Relaxed crystal structures

LiMnIO6 (P312), relaxed in r2SCAN:
{"group": "P312", "cell": {"a": 4.964, "c": 4.695}, "sites": [["Li", "1a", 0, 0, 0], ["Mn", "1d", "1/3", "2/3", 0.5], ["I", "1f", "2/3", "1/3", 0.5], ["O", "6l", 0.3667, 0.0014, 0.7215]]}

Li2Mn2OTe2 (I4/mmm), relaxed in r2SCAN:
{"group": "I4/mmm", "cell": {"a": 4.271, "c": 14.299}, "sites": [["Mn", "4c", 0, 0.5, 0], ["O", "2a", 0, 0, 0], ["Li", "4e", 0, 0, 0.1497], ["Te", "4e", 0, 0, 0.3572]]}

LiMn2NI2 (I4mm), relaxed in r2SCAN:
{"group": "I4mm", "cell": {"a": 4.012, "c": 17.066}, "sites": [["Mn", "4b", 0, 0.5, 0], ["N", "2a", 0, 0, 0.0211], ["Li", "2a", 0, 0, 0.1391], ["I", "2a", 0, 0, 0.376], ["I", "2a", 0, 0, 0.6723]]}

Li2Mn2OTe2 (P21/m), relaxed in r2SCAN:
{"group": "P2_1/m", "cell": {"a": 5.995, "b": 5.991, "c": 7.741, "beta": 113.05}, "sites": [["Mn", "2a", 0, 0, 0], ["Li", "2b", 0.5, 0, 0], ["O", "2e", 0.248, 0.25, 0.012], ["Mn", "2e", 0.4226, 0.25, 0.3024], ["Li", "2e", 0.1197, 0.25, 0.7149], ["Te", "2e", 0.8999, 0.25, 0.289], ["Te", "2e", 0.6016, 0.25, 0.7001]]}

Li2Mn2OTe2 (Cmcm), relaxed in r2SCAN:
{"group": "Cmcm", "cell": {"a": 6.408, "b": 11.346, "c": 8.394}, "sites": [["Te", "4a", 0, 0, 0], ["O", "4c", 0, 0.3597, 0.25], ["Te", "4c", 0, 0.6834, 0.25], ["Li", "8f", 0, 0.2551, 0.0796], ["Mn", "8g", 0.2211, 0.476, 0.25]]}
